Relaxed structures from a DFT study of the coincidence interface of Cu(111) with N-terminated wurtzite AlN(000-1)

They can include metastable forms and reference structures, such as a clean host or a free molecule. Learned potentials proposed many of the starting structures, and made any amorphous part.

A periodic cell (Al36Cu88N36), relaxed in r2SCAN with the first 31 atoms held:
160
Lattice="8.849 2.1896 0 -6.3207 6.5687 0 0 0 24.7168" pbc="T T T"
Cu 6.315 3.136 1.202
Cu -1.247 3.169 1.162
Cu -2.551 5.35 1.162
Cu 0.018 5.347 1.202
Cu 5.062 5.321 1.162
Cu -5.069 5.356 1.202
Cu 1.264 7.533 1.184
Cu -0.003 0.985 1.256
Cu 2.514 0.971 1.318
Cu 3.793 3.137 1.318
Cu 1.278 3.162 1.318
Cu 2.548 5.335 1.256
Cu -1.281 7.52 1.256
N 7.165 2.668 22.944
N -0.849 3.388 22.939
N 5.052 4.867 22.939
N -2.939 5.585 22.939
N -0.002 6.317 22.944
N 2.95 7.044 22.944
N 1.268 1.197 22.953
N 4.221 1.946 22.953
N 2.096 4.128 22.953
Al 0.83 2.898 23.572
Al 3.788 3.657 23.572
Al -4.21 4.382 23.581
Al 6.73 4.368 23.581
Al -1.256 5.09 23.581
Al 1.677 5.837 23.596
Al -3.354 7.285 23.572
Al -0.411 8.023 23.596
Al 2.526 8.738 23.596
Cu -0.007 2.429 3.327
Cu 5.071 2.415 3.341
Cu 7.585 2.416 3.319
Cu -3.8 4.607 3.273
Cu -1.266 4.623 3.273
Cu 1.264 4.63 3.341
Cu 3.8 4.617 3.327
Cu 6.329 4.61 3.273
Cu -5.071 6.795 3.341
Cu -2.53 6.794 3.327
Cu 0.007 6.806 3.319
Cu 2.522 6.807 3.319
Cu 2.528 2.424 3.369
Cu -2.528 3.883 5.342
Cu -1.271 1.693 5.373
Cu 1.258 1.691 5.39
Cu 3.798 1.69 5.39
Cu 6.324 1.691 5.389
Cu -0.008 3.885 5.372
Cu 2.529 3.89 5.39
Cu 5.062 3.89 5.372
Cu -3.79 6.065 5.372
Cu -1.261 6.068 5.373
Cu 1.265 6.077 5.389
Cu 3.795 6.079 5.373
Cu 2.524 8.261 5.389
Cu -0.004 0.965 7.447
Cu 2.522 0.96 7.44
Cu -1.268 3.157 7.437
Cu 1.264 3.16 7.44
Cu 3.798 3.15 7.44
Cu 6.32 3.152 7.445
Cu -5.057 5.344 7.445
Cu -2.529 5.338 7.437
Cu 0.001 5.343 7.445
Cu 2.532 5.346 7.447
Cu 5.061 5.345 7.437
Cu -1.263 7.528 7.447
Cu 1.264 7.533 7.451
Cu 0.016 2.435 9.491
Cu 2.528 2.424 9.498
Cu 5.066 2.423 9.517
Cu 7.596 2.421 9.511
Cu -3.801 4.601 9.504
Cu -1.27 4.626 9.504
Cu 1.26 4.622 9.517
Cu 3.794 4.593 9.491
Cu 6.335 4.612 9.504
Cu -5.062 6.795 9.517
Cu -2.547 6.811 9.491
Cu -0.003 6.814 9.511
Cu 2.52 6.794 9.511
Cu -1.199 1.688 11.543
Cu 3.754 6.02 11.543
Cu -1.291 6.132 11.543
Cu 1.287 1.663 11.58
Cu 3.808 1.729 11.58
Cu 6.36 1.739 11.607
Cu -2.528 3.883 11.587
Cu -0.041 3.908 11.577
Cu 2.49 3.879 11.58
Cu 5.098 3.906 11.577
Cu -3.793 6.025 11.577
Cu 1.205 6.085 11.607
Cu 2.548 8.205 11.607
Cu 0.019 0.847 13.587
Cu 2.648 0.85 13.569
Cu 1.105 3.107 13.569
Cu 3.831 3.314 13.569
Cu -3.957 4.45 13.553
Cu 6.544 4.553 13.553
Cu -1.324 4.837 13.553
Cu 2.418 5.385 13.587
Cu -1.173 7.607 13.587
Cu 1.264 7.533 13.709
N 8.812 2.198 15.382
N 1.719 5.853 15.382
N -0.419 7.978 15.382
N 0.847 2.918 15.473
N 3.797 3.633 15.473
N -4.204 4.383 15.452
N 6.726 4.372 15.452
N -1.258 5.085 15.452
N -3.38 7.289 15.473
Al 1.254 1.209 16.024
Al 4.217 1.927 16.024
Al 7.126 2.67 15.987
Al -0.847 3.384 16.01
Al 2.114 4.134 16.024
Al 5.048 4.867 16.01
Al -2.937 5.589 16.01
Al 0.016 6.282 15.987
Al 2.971 7.077 15.987
N 1.258 1.204 17.932
N 4.219 1.933 17.932
N 7.152 2.66 17.906
N -0.844 3.389 17.93
N 2.108 4.134 17.932
N 5.05 4.861 17.93
N -2.943 5.589 17.93
N 0.012 6.31 17.906
N 2.949 7.059 17.906
Al 0.841 2.912 18.523
Al 3.795 3.64 18.523
Al 6.736 4.366 18.513
Al -1.258 5.096 18.513
Al 1.693 5.838 18.521
Al 4.635 6.567 18.513
Al -3.372 7.287 18.523
Al -0.418 8.008 18.521
Al 2.517 8.752 18.521
N 0.844 2.909 20.437
N 3.79 3.64 20.437
N 6.738 4.366 20.427
N -1.259 5.098 20.427
N 1.689 5.833 20.431
N 4.634 6.565 20.427
N -3.37 7.291 20.437
N -0.42 8.015 20.431
N 2.524 8.75 20.431
Al 1.263 1.204 21.035
Al 4.217 1.938 21.035
Al 7.16 2.666 21.032
Al -0.846 3.392 21.023
Al 2.105 4.129 21.035
Al 5.054 4.862 21.023
Al -2.944 5.585 21.023
Al 0.002 6.314 21.032
Al 2.951 7.049 21.032

A slab (Al36Cu91N36, net moment 5.9 μB), relaxed in r2SCAN with the first 31 atoms held:
163
Lattice="8.849 2.1896 0 -6.3207 6.5687 0 0 0 35.9698" pbc="T T F"
N 1.268 1.198 14.071
N 4.22 1.947 14.071
N 7.164 2.669 14.062
N -0.85 3.389 14.057
N 2.095 4.129 14.071
N 5.051 4.867 14.057
N -2.94 5.586 14.057
N -0.003 6.318 14.062
N 2.949 7.045 14.062
Al 0.829 2.898 14.69
Al 3.787 3.658 14.69
Al -4.21 4.382 14.699
Al 6.729 4.369 14.699
Al -1.257 5.091 14.699
Al 1.676 5.838 14.714
Al -3.355 7.286 14.69
Al -0.411 8.023 14.714
Al 2.525 8.739 14.714
Cu 6.315 3.136 17.037
Cu -1.248 3.17 16.997
Cu 0.017 5.348 17.037
Cu 5.061 5.321 16.997
Cu -5.07 5.357 17.037
Cu -2.551 5.35 16.997
Cu 1.263 7.533 17.019
Cu -0.003 0.986 17.091
Cu 2.547 5.336 17.091
Cu -1.282 7.521 17.091
Cu 2.513 0.972 17.153
Cu 3.792 3.138 17.153
Cu 1.277 3.163 17.153
N 0.843 2.911 6.544
N 4.635 6.561 6.545
N -0.422 8.02 6.544
N 3.792 3.641 6.771
N 6.742 4.371 6.771
N -1.264 5.1 6.771
N 1.685 5.83 6.77
N -3.371 7.29 6.771
N 2.528 8.75 6.77
Al 1.245 1.286 7.11
Al 4.291 1.916 7.11
Al 7.105 2.612 7.108
Al -0.766 3.375 7.109
Al 2.048 4.072 7.11
Al 5.037 4.935 7.109
Al -3.008 5.532 7.109
Al -0.019 6.395 7.108
Al 3.026 7.025 7.108
N 1.266 1.203 9.059
N 4.208 1.94 9.059
N 7.167 2.671 9.057
N -0.848 3.398 9.058
N 2.109 4.13 9.059
N 5.056 4.852 9.058
N -2.946 5.592 9.058
N 0.001 6.312 9.057
N 2.944 7.049 9.057
Al 0.843 2.91 9.627
Al 3.791 3.641 9.638
Al 6.741 4.37 9.634
Al -1.263 5.1 9.633
Al 1.685 5.83 9.636
Al 4.634 6.562 9.622
Al -3.371 7.291 9.638
Al -0.422 8.02 9.624
Al 2.528 8.75 9.636
N 4.635 6.564 11.547
N -0.422 8.019 11.55
N 0.842 2.909 11.554
N 3.79 3.642 11.561
N 6.738 4.369 11.554
N -1.262 5.099 11.554
N 1.686 5.831 11.557
N -3.37 7.291 11.561
N 2.527 8.75 11.557
Al 1.264 1.205 12.146
Al 4.217 1.939 12.146
Al 7.161 2.667 12.141
Al -0.846 3.394 12.136
Al 2.103 4.129 12.146
Al 5.054 4.862 12.136
Al -2.946 5.586 12.135
Al 0 6.317 12.141
Al 2.95 7.048 12.141
Cu -3.8 4.608 19.106
Cu -1.266 4.623 19.106
Cu 6.328 4.61 19.106
Cu -0.007 2.43 19.16
Cu 2.528 2.424 19.203
Cu 5.07 2.416 19.174
Cu 7.584 2.417 19.151
Cu 1.264 4.631 19.174
Cu 3.8 4.617 19.16
Cu -5.072 6.795 19.174
Cu -2.53 6.795 19.16
Cu 0.006 6.807 19.151
Cu 2.521 6.808 19.151
Cu -1.271 1.692 21.201
Cu 1.258 1.69 21.224
Cu 3.798 1.692 21.224
Cu 6.325 1.692 21.221
Cu -2.529 3.884 21.174
Cu -0.008 3.885 21.204
Cu 2.526 3.891 21.224
Cu 5.06 3.89 21.204
Cu -3.79 6.067 21.204
Cu -1.26 6.069 21.201
Cu 1.263 6.079 21.221
Cu 3.793 6.08 21.201
Cu 2.523 8.26 21.221
Cu -0.006 0.965 23.276
Cu 2.529 0.962 23.275
Cu -1.27 3.153 23.263
Cu 1.26 3.154 23.275
Cu 3.793 3.157 23.275
Cu 6.317 3.155 23.273
Cu -5.055 5.346 23.273
Cu -2.525 5.34 23.263
Cu 0 5.34 23.273
Cu 2.53 5.348 23.276
Cu 5.057 5.349 23.263
Cu -1.262 7.528 23.276
Cu 1.263 7.533 23.284
Cu -0.004 2.425 25.334
Cu 2.528 2.424 25.334
Cu 5.055 2.422 25.335
Cu 7.581 2.425 25.339
Cu -3.792 4.615 25.332
Cu -1.264 4.612 25.332
Cu 1.266 4.614 25.335
Cu 3.794 4.616 25.334
Cu 6.318 4.614 25.332
Cu -5.058 6.805 25.335
Cu -2.528 6.801 25.334
Cu 0 6.8 25.339
Cu 2.53 6.805 25.339
Cu -1.267 1.696 27.393
Cu 1.262 1.696 27.391
Cu 3.791 1.693 27.391
Cu 6.319 1.693 27.394
Cu -2.529 3.884 27.391
Cu 0 3.884 27.391
Cu 2.53 3.884 27.391
Cu 5.056 3.883 27.391
Cu -3.794 6.074 27.391
Cu -1.265 6.071 27.393
Cu 1.266 6.073 27.394
Cu 3.794 6.074 27.393
Cu 2.527 8.265 27.394
Cu -0.002 0.966 29.433
Cu 2.526 0.965 29.433
Cu -1.265 3.155 29.433
Cu 1.264 3.155 29.433
Cu 3.792 3.153 29.433
Cu 6.32 3.153 29.433
Cu -5.058 5.344 29.433
Cu -2.53 5.343 29.433
Cu 0 5.344 29.433
Cu 2.529 5.344 29.433
Cu 5.056 5.343 29.433
Cu -1.266 7.532 29.433
Cu 1.263 7.533 29.434

A periodic cell (Al72Cu88N72), relaxed in r2SCAN with the first 31 atoms held:
232
Lattice="8.849 2.1896 0 -6.3207 6.5687 0 0 0 34.7786" pbc="T T T"
Cu 6.315 3.136 1.202
Cu -1.247 3.169 1.162
Cu -2.551 5.35 1.162
Cu 0.018 5.347 1.202
Cu 5.062 5.321 1.162
Cu -5.069 5.356 1.202
Cu 1.264 7.533 1.185
Cu -0.003 0.985 1.256
Cu 2.514 0.971 1.319
Cu 3.793 3.137 1.319
Cu 1.278 3.162 1.319
Cu 2.548 5.335 1.256
Cu -1.281 7.52 1.256
N 1.268 1.197 33.014
N 4.221 1.946 33.014
N 7.165 2.668 33.005
N -0.849 3.388 33
N 2.096 4.128 33.014
N 5.052 4.867 33
N -2.939 5.585 33
N -0.002 6.317 33.005
N 2.95 7.044 33.005
Al 0.83 2.898 33.633
Al 3.788 3.657 33.633
Al -4.21 4.382 33.643
Al 6.73 4.368 33.643
Al -1.256 5.09 33.643
Al -3.354 7.285 33.633
Al 1.677 5.837 33.657
Al -0.411 8.023 33.657
Al 2.526 8.738 33.657
Cu -0.007 2.429 3.329
Cu 5.07 2.415 3.343
Cu 7.584 2.416 3.321
Cu -3.8 4.608 3.275
Cu -1.265 4.622 3.275
Cu 1.264 4.629 3.343
Cu 3.8 4.617 3.329
Cu 6.329 4.61 3.275
Cu -5.071 6.795 3.343
Cu -2.529 6.794 3.329
Cu 0.007 6.806 3.321
Cu 2.522 6.807 3.321
Cu 2.528 2.424 3.37
Cu -2.528 3.883 5.343
Cu -1.271 1.693 5.375
Cu 1.257 1.691 5.392
Cu 3.798 1.689 5.392
Cu 6.324 1.691 5.392
Cu -0.008 3.885 5.374
Cu 2.529 3.89 5.392
Cu 5.062 3.889 5.374
Cu -3.79 6.065 5.374
Cu -1.261 6.068 5.375
Cu 1.265 6.077 5.392
Cu 3.795 6.079 5.375
Cu 2.524 8.261 5.392
Cu -0.005 0.965 7.45
Cu 2.522 0.96 7.442
Cu 3.799 3.15 7.442
Cu -1.268 3.157 7.438
Cu 1.264 3.161 7.442
Cu 6.32 3.152 7.448
Cu -5.058 5.344 7.448
Cu -2.529 5.338 7.438
Cu 0.002 5.344 7.448
Cu 2.532 5.347 7.45
Cu 5.062 5.345 7.438
Cu -1.263 7.528 7.45
Cu 1.264 7.533 7.456
Cu 0.016 2.435 9.492
Cu 2.528 2.424 9.5
Cu 5.067 2.421 9.521
Cu 7.596 2.419 9.519
Cu -3.801 4.602 9.504
Cu -1.27 4.626 9.504
Cu 1.261 4.623 9.521
Cu 3.795 4.594 9.492
Cu 6.335 4.612 9.504
Cu -5.064 6.795 9.521
Cu -2.546 6.811 9.492
Cu -0.002 6.814 9.519
Cu 2.519 6.795 9.519
Cu -1.202 1.689 11.544
Cu 3.757 6.021 11.544
Cu -1.292 6.129 11.544
Cu 1.284 1.665 11.582
Cu 3.807 1.726 11.582
Cu 6.36 1.738 11.621
Cu -2.528 3.883 11.585
Cu -0.039 3.907 11.574
Cu 2.493 3.88 11.582
Cu 5.097 3.906 11.574
Cu -3.793 6.027 11.574
Cu 1.206 6.084 11.621
Cu 2.547 8.206 11.621
Cu 2.638 0.849 13.568
Cu 0.006 0.864 13.594
Cu 1.11 3.116 13.568
Cu 3.837 3.306 13.568
Cu -3.952 4.459 13.551
Cu 6.534 4.552 13.551
Cu -1.318 4.829 13.551
Cu 2.438 5.388 13.594
Cu -1.181 7.588 13.594
Cu 1.264 7.533 13.735
N 8.81 2.197 15.376
N -4.205 4.382 15.444
N 6.727 4.371 15.444
N -1.258 5.086 15.444
N 1.719 5.855 15.376
N -0.417 7.977 15.376
N 0.846 2.917 15.464
N 3.796 3.634 15.464
N -3.378 7.289 15.464
Al 1.255 1.209 16.027
Al 4.217 1.928 16.027
Al 7.126 2.671 15.994
Al -0.848 3.384 16.014
Al 2.113 4.134 16.027
Al 5.048 4.867 16.014
Al -2.936 5.588 16.014
Al 0.015 6.281 15.994
Al 2.972 7.077 15.994
N 1.257 1.204 17.926
N 4.22 1.932 17.926
N 7.152 2.661 17.904
N -0.844 3.39 17.925
N 2.108 4.134 17.926
N 5.052 4.861 17.925
N -2.943 5.588 17.925
N 0.011 6.309 17.904
N 2.95 7.059 17.904
Al 0.841 2.913 18.53
Al 3.796 3.64 18.53
Al 6.736 4.367 18.524
Al -1.259 5.096 18.524
Al 1.693 5.837 18.529
Al 4.636 6.566 18.524
Al -3.373 7.286 18.53
Al -0.418 8.009 18.529
Al 2.517 8.752 18.529
N 0.844 2.911 20.432
N 3.792 3.639 20.432
N 6.741 4.367 20.43
N -1.261 5.1 20.43
N 1.688 5.833 20.431
N 4.633 6.562 20.43
N -3.372 7.29 20.432
N -0.42 8.015 20.431
N 2.524 8.75 20.431
Al 1.263 1.208 21.042
Al 4.214 1.936 21.042
Al 7.161 2.666 21.045
Al -0.843 3.396 21.039
Al 2.108 4.127 21.042
Al 5.056 4.858 21.039
Al -2.948 5.586 21.039
Al 0.002 6.314 21.045
Al 2.95 7.049 21.045
N 1.264 1.207 22.945
N 4.214 1.937 22.945
N 7.163 2.666 22.946
N -0.843 3.396 22.944
N 2.107 4.127 22.945
N 5.056 4.857 22.944
N -2.949 5.586 22.944
N 0.001 6.316 22.946
N 2.95 7.047 22.946
Al 0.843 2.91 23.555
Al 3.793 3.64 23.555
Al 6.741 4.37 23.556
Al -1.264 5.099 23.556
Al 1.686 5.829 23.557
Al 4.636 6.56 23.556
Al -3.371 7.289 23.555
Al -0.422 8.019 23.557
Al 2.528 8.75 23.557
N 0.843 2.91 25.458
N 3.792 3.64 25.458
N 6.742 4.37 25.459
N -1.264 5.099 25.459
N 1.686 5.829 25.46
N 4.635 6.56 25.459
N -3.371 7.289 25.458
N -0.422 8.019 25.46
N 2.528 8.749 25.46
Al 1.264 1.207 26.07
Al 4.213 1.937 26.07
Al 7.163 2.667 26.07
Al -0.843 3.396 26.07
Al 2.107 4.126 26.07
Al 5.056 4.856 26.07
Al -2.949 5.587 26.07
Al 0 6.316 26.07
Al 2.95 7.046 26.07
N 1.265 1.207 27.974
N 4.214 1.938 27.974
N 7.163 2.666 27.972
N -0.842 3.396 27.973
N 2.106 4.126 27.974
N 5.055 4.857 27.973
N -2.949 5.587 27.973
N 0 6.316 27.972
N 2.949 7.046 27.972
Al 0.843 2.909 28.586
Al 3.791 3.64 28.586
Al 6.741 4.369 28.582
Al -1.263 5.099 28.582
Al 1.686 5.83 28.584
Al 4.635 6.561 28.582
Al -3.371 7.29 28.586
Al -0.422 8.019 28.584
Al 2.528 8.749 28.584
N 0.843 2.908 30.491
N 3.79 3.641 30.491
N 6.739 4.368 30.484
N -1.261 5.098 30.484
N 1.686 5.83 30.487
N 4.635 6.563 30.484
N -3.369 7.291 30.491
N -0.422 8.018 30.487
N 2.528 8.75 30.487
Al 1.264 1.204 31.103
Al 4.217 1.939 31.103
Al 7.162 2.667 31.099
Al -0.846 3.393 31.094
Al 2.104 4.128 31.103
Al 5.055 4.861 31.094
Al -2.945 5.585 31.094
Al 0.001 6.315 31.099
Al 2.95 7.047 31.099

A slab (Al72Cu91N72, net moment 6.2 μB), relaxed in r2SCAN with the first 31 atoms held:
235
Lattice="8.849 2.1896 0 -6.3207 6.5687 0 0 0 46.0078" pbc="T T F"
N 1.268 1.198 24.109
N 4.22 1.947 24.109
N 7.164 2.669 24.1
N -0.85 3.389 24.095
N 2.095 4.129 24.109
N 5.051 4.867 24.095
N -2.94 5.586 24.095
N -0.003 6.318 24.1
N 2.949 7.045 24.1
Al 0.829 2.898 24.728
Al 3.787 3.658 24.728
Al -4.21 4.382 24.737
Al 6.729 4.369 24.737
Al -1.257 5.091 24.737
Al -3.355 7.286 24.728
Al 1.676 5.838 24.752
Al -0.411 8.023 24.752
Al 2.525 8.739 24.752
Cu -1.248 3.17 27.035
Cu 5.061 5.321 27.035
Cu -2.551 5.35 27.035
Cu -0.003 0.986 27.129
Cu 6.315 3.136 27.075
Cu 0.017 5.348 27.075
Cu 2.547 5.336 27.129
Cu -5.07 5.357 27.075
Cu -1.282 7.521 27.129
Cu 1.263 7.533 27.057
Cu 2.513 0.972 27.191
Cu 3.792 3.138 27.191
Cu 1.277 3.163 27.191
N 0.842 2.911 6.527
N 4.634 6.56 6.528
N -0.422 8.02 6.527
N 3.792 3.641 6.745
N 6.741 4.371 6.746
N -1.265 5.1 6.745
N 1.685 5.83 6.746
N -3.372 7.29 6.745
N 2.527 8.75 6.745
Al 1.244 1.283 7.098
Al 4.288 1.916 7.098
Al 7.107 2.614 7.098
Al -0.769 3.376 7.098
Al 2.05 4.073 7.098
Al 5.037 4.933 7.098
Al -3.007 5.533 7.098
Al -0.02 6.393 7.098
Al 3.023 7.025 7.098
N 1.264 1.203 9.034
N 4.209 1.939 9.034
N 7.166 2.671 9.034
N -0.848 3.399 9.034
N 2.109 4.13 9.034
N 5.057 4.853 9.034
N -2.947 5.59 9.034
N 0 6.313 9.034
N 2.945 7.048 9.034
Al 0.842 2.911 9.619
Al 3.792 3.641 9.628
Al 6.741 4.371 9.628
Al -1.265 5.1 9.628
Al 1.685 5.83 9.628
Al 4.634 6.56 9.619
Al -3.372 7.29 9.628
Al -0.422 8.02 9.619
Al 2.527 8.75 9.628
N 0.842 2.911 11.531
N 3.792 3.641 11.537
N 6.741 4.371 11.537
N -1.265 5.101 11.537
N 1.685 5.83 11.537
N 4.634 6.56 11.531
N -3.372 7.29 11.537
N -0.422 8.02 11.531
N 2.527 8.75 11.537
Al 1.263 1.208 12.139
Al 4.213 1.938 12.139
Al 7.162 2.667 12.139
Al -0.843 3.397 12.139
Al 2.106 4.127 12.139
Al 5.056 4.858 12.139
Al -2.951 5.587 12.139
Al -0.001 6.317 12.139
Al 2.949 7.047 12.139
N 1.263 1.208 14.046
N 4.214 1.938 14.046
N 7.162 2.667 14.046
N -0.843 3.397 14.047
N 2.106 4.127 14.046
N 5.056 4.858 14.047
N -2.951 5.587 14.047
N -0.001 6.318 14.046
N 2.949 7.047 14.046
Al 0.842 2.911 14.652
Al 3.791 3.641 14.651
Al 6.741 4.371 14.651
Al -1.265 5.1 14.651
Al 1.685 5.83 14.651
Al 4.634 6.56 14.653
Al -3.372 7.29 14.651
Al -0.422 8.02 14.652
Al 2.528 8.75 14.651
N 0.842 2.911 16.559
N 3.791 3.641 16.558
N 6.741 4.371 16.559
N -1.265 5.1 16.559
N 1.685 5.83 16.558
N 4.634 6.56 16.56
N -3.372 7.29 16.558
N -0.422 8.02 16.559
N 2.528 8.75 16.558
Al 1.264 1.208 17.164
Al 4.213 1.938 17.165
Al 7.163 2.667 17.164
Al -0.843 3.397 17.164
Al 2.106 4.127 17.164
Al 5.055 4.857 17.164
Al -2.95 5.588 17.164
Al -0.001 6.317 17.164
Al 2.948 7.047 17.164
N 1.264 1.208 19.072
N 4.213 1.939 19.072
N 7.163 2.667 19.071
N -0.843 3.396 19.071
N 2.106 4.127 19.072
N 5.055 4.857 19.071
N -2.95 5.588 19.071
N 0 6.317 19.071
N 2.948 7.047 19.071
Al 0.842 2.91 19.678
Al 3.791 3.641 19.679
Al 6.74 4.37 19.674
Al -1.264 5.1 19.674
Al 1.685 5.83 19.677
Al 4.634 6.561 19.674
Al -3.371 7.291 19.679
Al -0.422 8.02 19.677
Al 2.527 8.75 19.677
N 0.842 2.909 21.588
N 3.789 3.642 21.588
N 6.738 4.369 21.581
N -1.262 5.099 21.581
N 1.686 5.831 21.584
N 4.635 6.564 21.581
N -3.37 7.291 21.588
N -0.422 8.019 21.584
N 2.527 8.75 21.584
Al 1.264 1.204 22.195
Al 4.216 1.94 22.195
Al 7.162 2.667 22.19
Al -0.846 3.394 22.185
Al 2.103 4.129 22.195
Al 5.054 4.861 22.185
Al -2.946 5.586 22.185
Al 0 6.316 22.19
Al 2.949 7.048 22.19
Cu -3.8 4.609 29.146
Cu -1.266 4.623 29.146
Cu 6.328 4.61 29.146
Cu -0.008 2.43 29.199
Cu 2.527 2.424 29.241
Cu 5.07 2.416 29.213
Cu 7.583 2.417 29.19
Cu 1.264 4.631 29.213
Cu 3.8 4.617 29.199
Cu -5.072 6.795 29.213
Cu -2.53 6.795 29.199
Cu 0.006 6.806 29.19
Cu 2.521 6.808 29.19
Cu -1.271 1.692 31.241
Cu -2.529 3.884 31.214
Cu -0.008 3.884 31.243
Cu 5.06 3.89 31.243
Cu -3.79 6.067 31.243
Cu -1.26 6.069 31.241
Cu 3.793 6.08 31.241
Cu 1.258 1.69 31.263
Cu 3.798 1.692 31.263
Cu 6.324 1.692 31.261
Cu 2.526 3.891 31.263
Cu 1.263 6.079 31.261
Cu 2.523 8.26 31.261
Cu -0.006 0.965 33.316
Cu 2.529 0.962 33.315
Cu -1.27 3.153 33.303
Cu 1.26 3.154 33.315
Cu 3.793 3.157 33.315
Cu 6.317 3.155 33.312
Cu -5.055 5.346 33.312
Cu -2.526 5.34 33.303
Cu 0 5.34 33.312
Cu 2.53 5.348 33.316
Cu 5.057 5.349 33.303
Cu -1.262 7.529 33.316
Cu 1.263 7.533 33.324
Cu -0.004 2.425 35.373
Cu 2.527 2.424 35.374
Cu 5.055 2.422 35.375
Cu 7.581 2.425 35.378
Cu -3.792 4.615 35.371
Cu -1.264 4.612 35.371
Cu 1.265 4.614 35.375
Cu 3.794 4.616 35.373
Cu 6.318 4.614 35.371
Cu -5.059 6.805 35.375
Cu -2.528 6.801 35.373
Cu 0 6.8 35.378
Cu 2.53 6.806 35.378
Cu -1.267 1.696 37.432
Cu 1.262 1.696 37.431
Cu 3.79 1.693 37.431
Cu 6.318 1.693 37.434
Cu -2.529 3.884 37.431
Cu 0 3.884 37.431
Cu 2.53 3.884 37.431
Cu 5.055 3.883 37.431
Cu -3.794 6.075 37.431
Cu -1.265 6.071 37.432
Cu 1.265 6.073 37.434
Cu 3.794 6.074 37.432
Cu 2.527 8.265 37.434
Cu -0.002 0.966 39.473
Cu 2.526 0.965 39.473
Cu -1.265 3.155 39.473
Cu 1.264 3.155 39.473
Cu 3.792 3.153 39.473
Cu 6.319 3.153 39.473
Cu -5.058 5.344 39.473
Cu -2.53 5.344 39.473
Cu 0 5.344 39.473
Cu 2.529 5.344 39.473
Cu 5.056 5.343 39.473
Cu -1.266 7.532 39.473
Cu 1.263 7.533 39.474
